Relaxed structures from a DFT study of SiHCl3 adsorbed on Si-terminated hexagonal MoSi2(10-11)

They can include metastable forms and reference structures, such as a clean host or a free molecule. Learned potentials proposed many of the starting structures, and made any amorphous part.

A slab (Cl3HMo18Si43), relaxed in rev-vdW-DF2 with the first 27 atoms held:
65
Lattice="10.3614 0 0 -1.1248 10.3002 0 0 0 25" pbc="T T F"
Si 4.466 0.665 6
Si 9.451 2.389 6.018
Si 7.545 4.098 6
Si 2.169 5.822 6.018
Si 0.262 7.532 6
Si 5.248 9.255 6.018
Si 1.502 1.751 6.596
Si 4.58 5.184 6.596
Si 7.659 8.617 6.596
Si 7.383 1.099 7.139
Mo 5.476 2.832 7.148
Si 0.1 4.532 7.139
Mo 8.555 6.265 7.148
Si 3.179 7.965 7.139
Mo 1.273 9.699 7.148
Mo 9.818 0.487 7.717
Mo 2.536 3.92 7.717
Mo 5.614 7.354 7.717
Si 3.408 1.566 8.296
Mo 8.417 3.292 8.287
Si 6.487 4.999 8.296
Mo 1.134 6.726 8.287
Si -0.796 8.433 8.296
Mo 4.213 10.159 8.287
Si 0.491 2.657 8.839
Si 3.57 6.09 8.839
Si 6.649 9.524 8.839
Si 1.391 0.373 9.374
Si 6.365 2.105 9.431
Si 4.471 3.806 9.374
Si 9.443 5.538 9.43
Si 7.549 7.239 9.372
Si 2.16 8.972 9.431
Si 8.769 1.481 10.085
Si 1.487 4.913 10.084
Si 4.565 8.348 10.085
Mo 2.345 2.557 10.475
Mo 5.42 5.992 10.477
Mo 8.5 9.425 10.478
Si 4.275 0.841 10.591
Si 7.354 4.274 10.593
Si 0.069 7.71 10.588
Mo 6.703 0.192 11.181
Mo 9.786 3.626 11.182
Mo 2.498 7.058 11.179
Mo 5.26 3.055 11.616
Mo 8.337 6.488 11.612
Mo 1.055 9.921 11.616
Si 0.316 1.28 11.834
Si 3.396 4.715 11.836
Si 6.476 8.149 11.832
Si 7.662 2.403 12.233
Si 0.375 5.845 12.227
Si 3.454 9.274 12.233
Si 8.778 0.02 12.83
Si 3.228 1.741 12.828
Si 1.498 3.451 12.82
Si 6.296 5.179 12.823
Si 4.568 6.892 12.828
Si 9.382 8.602 12.829
H 8.437 4.259 14.591
Si 9.186 4.153 15.861
Cl 0.346 5.532 15.855
Cl 9.978 2.272 16.032
Cl 7.942 4.525 17.436

A slab (Cl3HMo18Si43), relaxed in rev-vdW-DF2 with the first 27 atoms held:
65
Lattice="10.3614 0 0 -1.1248 10.3002 0 0 0 25" pbc="T T F"
Si 4.466 0.665 6
Si 9.451 2.389 6.018
Si 7.545 4.098 6
Si 2.169 5.822 6.018
Si 0.262 7.532 6
Si 5.248 9.255 6.018
Si 1.502 1.751 6.596
Si 4.58 5.184 6.596
Si 7.659 8.617 6.596
Si 7.383 1.099 7.139
Mo 5.476 2.832 7.148
Si 0.1 4.532 7.139
Mo 8.555 6.265 7.148
Si 3.179 7.965 7.139
Mo 1.273 9.699 7.148
Mo 9.818 0.487 7.717
Mo 2.536 3.92 7.717
Mo 5.614 7.354 7.717
Si 3.408 1.566 8.296
Mo 8.417 3.292 8.287
Si 6.487 4.999 8.296
Mo 1.134 6.726 8.287
Si -0.796 8.433 8.296
Mo 4.213 10.159 8.287
Si 0.491 2.657 8.839
Si 3.57 6.09 8.839
Si 6.649 9.524 8.839
Si 1.392 0.373 9.373
Si 6.365 2.105 9.431
Si 4.47 3.806 9.373
Si 9.443 5.538 9.432
Si 7.55 7.24 9.375
Si 2.161 8.972 9.43
Si 8.769 1.481 10.086
Si 1.486 4.915 10.086
Si 4.566 8.346 10.084
Mo 2.342 2.558 10.479
Mo 5.422 5.989 10.477
Mo 8.501 9.425 10.478
Si 4.276 0.841 10.59
Si 7.354 4.274 10.592
Si 0.071 7.707 10.591
Mo 6.705 0.189 11.18
Mo 9.783 3.625 11.182
Mo 2.5 7.059 11.181
Mo 5.26 3.055 11.615
Mo 8.337 6.489 11.617
Mo 1.057 9.921 11.614
Si 0.319 1.281 11.832
Si 3.396 4.713 11.832
Si 6.475 8.147 11.835
Si 7.66 2.405 12.234
Si 0.377 5.84 12.235
Si 3.459 9.273 12.231
Si 8.777 0.022 12.829
Si 3.229 1.736 12.826
Si 1.496 3.451 12.831
Si 6.302 5.174 12.829
Si 4.567 6.883 12.823
Si 9.386 8.607 12.828
Cl 6.076 1.19 15.648
Cl 2.849 8.908 15.828
Cl 6.145 8.396 16.033
Si 4.622 9.668 16.518
H 4.551 9.82 17.984

A slab (Cl3HMo18Si43), relaxed in rev-vdW-DF2 with the first 27 atoms held:
65
Lattice="10.3614 0 0 -1.1248 10.3002 0 0 0 25" pbc="T T F"
Si 4.466 0.665 6
Si 9.451 2.389 6.018
Si 7.545 4.098 6
Si 2.169 5.822 6.018
Si 0.262 7.532 6
Si 5.248 9.255 6.018
Si 1.502 1.751 6.596
Si 4.58 5.184 6.596
Si 7.659 8.617 6.596
Si 7.383 1.099 7.139
Mo 5.476 2.832 7.148
Si 0.1 4.532 7.139
Mo 8.555 6.265 7.148
Si 3.179 7.965 7.139
Mo 1.273 9.699 7.148
Mo 9.818 0.487 7.717
Mo 2.536 3.92 7.717
Mo 5.614 7.354 7.717
Si 3.408 1.566 8.296
Mo 8.417 3.292 8.287
Si 6.487 4.999 8.296
Mo 1.134 6.726 8.287
Si -0.796 8.433 8.296
Mo 4.213 10.159 8.287
Si 0.491 2.657 8.839
Si 3.57 6.09 8.839
Si 6.649 9.524 8.839
Si 1.392 0.372 9.374
Si 6.365 2.105 9.429
Si 4.47 3.806 9.373
Si 9.444 5.539 9.431
Si 7.549 7.24 9.374
Si 2.161 8.971 9.431
Si 8.771 1.478 10.08
Si 1.487 4.914 10.085
Si 4.565 8.348 10.084
Mo 2.342 2.558 10.479
Mo 5.421 5.992 10.479
Mo 8.501 9.424 10.477
Si 4.275 0.841 10.589
Si 7.353 4.276 10.588
Si 0.071 7.706 10.591
Mo 6.705 0.193 11.178
Mo 9.782 3.624 11.177
Mo 2.5 7.058 11.181
Mo 5.26 3.054 11.612
Mo 8.338 6.487 11.615
Mo 1.056 9.921 11.615
Si 0.315 1.28 11.835
Si 3.397 4.713 11.834
Si 6.476 8.149 11.836
Si 7.661 2.405 12.22
Si 0.376 5.837 12.233
Si 3.455 9.273 12.23
Si 8.775 0.018 12.828
Si 3.227 1.736 12.824
Si 1.492 3.452 12.83
Si 6.305 5.17 12.825
Si 4.574 6.888 12.831
Si 9.384 8.606 12.827
H 5.208 3.064 15.33
Cl 5.859 0.249 15.6
Cl 8.073 2.746 15.656
Si 6.138 2.216 16.101
Cl 5.829 2.457 18.105

A slab (Cl3HMo18Si43), relaxed in rev-vdW-DF2 with the first 27 atoms held:
65
Lattice="10.3614 0 0 -1.1248 10.3002 0 0 0 25" pbc="T T F"
Si 4.466 0.665 6
Si 9.451 2.389 6.018
Si 7.545 4.098 6
Si 2.169 5.822 6.018
Si 0.262 7.532 6
Si 5.248 9.255 6.018
Si 1.502 1.751 6.596
Si 4.58 5.184 6.596
Si 7.659 8.617 6.596
Si 7.383 1.099 7.139
Mo 5.476 2.832 7.148
Si 0.1 4.532 7.139
Mo 8.555 6.265 7.148
Si 3.179 7.965 7.139
Mo 1.273 9.699 7.148
Mo 9.818 0.487 7.717
Mo 2.536 3.92 7.717
Mo 5.614 7.354 7.717
Si 3.408 1.566 8.296
Mo 8.417 3.292 8.287
Si 6.487 4.999 8.296
Mo 1.134 6.726 8.287
Si -0.796 8.433 8.296
Mo 4.213 10.159 8.287
Si 0.491 2.657 8.839
Si 3.57 6.09 8.839
Si 6.649 9.524 8.839
Si 1.391 0.373 9.373
Si 6.365 2.106 9.431
Si 4.47 3.806 9.374
Si 9.443 5.538 9.431
Si 7.549 7.24 9.374
Si 2.161 8.972 9.429
Si 8.769 1.481 10.086
Si 1.486 4.915 10.086
Si 4.566 8.346 10.082
Mo 2.342 2.559 10.478
Mo 5.422 5.991 10.477
Mo 8.499 9.425 10.479
Si 4.274 0.843 10.588
Si 7.354 4.274 10.592
Si 0.071 7.708 10.59
Mo 6.703 0.191 11.177
Mo 9.783 3.624 11.182
Mo 2.501 7.058 11.177
Mo 5.259 3.055 11.615
Mo 8.338 6.489 11.616
Mo 1.056 9.922 11.612
Si 0.318 1.28 11.835
Si 3.396 4.714 11.835
Si 6.474 8.148 11.834
Si 7.658 2.404 12.233
Si 0.376 5.84 12.231
Si 3.454 9.273 12.223
Si 8.775 0.018 12.83
Si 3.227 1.735 12.825
Si 1.495 3.452 12.831
Si 6.304 5.173 12.826
Si 4.572 6.887 12.826
Si 9.39 8.606 12.825
Cl 1.753 7.232 15.586
Cl 3.991 9.715 15.664
Cl 1.875 0.075 16.144
Si 2.238 9.015 16.466
H 2.421 8.812 17.916

A slab (Cl3HMo18Si43), relaxed in rev-vdW-DF2 with the first 27 atoms held:
65
Lattice="10.3614 0 0 -1.1248 10.3002 0 0 0 25" pbc="T T F"
Si 4.466 0.665 6
Si 9.451 2.389 6.018
Si 7.545 4.098 6
Si 2.169 5.822 6.018
Si 0.262 7.532 6
Si 5.248 9.255 6.018
Si 1.502 1.751 6.596
Si 4.58 5.184 6.596
Si 7.659 8.617 6.596
Si 7.383 1.099 7.139
Mo 5.476 2.832 7.148
Si 0.1 4.532 7.139
Mo 8.555 6.265 7.148
Si 3.179 7.965 7.139
Mo 1.273 9.699 7.148
Mo 9.818 0.487 7.717
Mo 2.536 3.92 7.717
Mo 5.614 7.354 7.717
Si 3.408 1.566 8.296
Mo 8.417 3.292 8.287
Si 6.487 4.999 8.296
Mo 1.134 6.726 8.287
Si -0.796 8.433 8.296
Mo 4.213 10.159 8.287
Si 0.491 2.657 8.839
Si 3.57 6.09 8.839
Si 6.649 9.524 8.839
Si 1.391 0.373 9.373
Si 6.365 2.106 9.43
Si 4.47 3.806 9.374
Si 9.443 5.538 9.431
Si 7.549 7.239 9.374
Si 2.161 8.972 9.429
Si 8.769 1.481 10.085
Si 1.486 4.915 10.085
Si 4.567 8.345 10.08
Mo 2.342 2.559 10.479
Mo 5.422 5.99 10.477
Mo 8.5 9.425 10.479
Si 4.274 0.843 10.588
Si 7.354 4.273 10.591
Si 0.071 7.707 10.589
Mo 6.703 0.191 11.177
Mo 9.782 3.624 11.181
Mo 2.501 7.059 11.178
Mo 5.259 3.054 11.615
Mo 8.338 6.488 11.616
Mo 1.056 9.921 11.612
Si 0.318 1.28 11.834
Si 3.397 4.716 11.836
Si 6.473 8.147 11.835
Si 7.658 2.404 12.232
Si 0.377 5.84 12.231
Si 3.457 9.272 12.219
Si 8.774 0.019 12.83
Si 3.227 1.737 12.824
Si 1.495 3.454 12.83
Si 6.305 5.173 12.827
Si 4.572 6.886 12.829
Si 9.385 8.603 12.825
H 1.01 9.988 15.334
Cl 1.658 7.172 15.604
Cl 3.877 9.665 15.643
Si 1.943 9.139 16.101
Cl 1.646 9.385 18.105
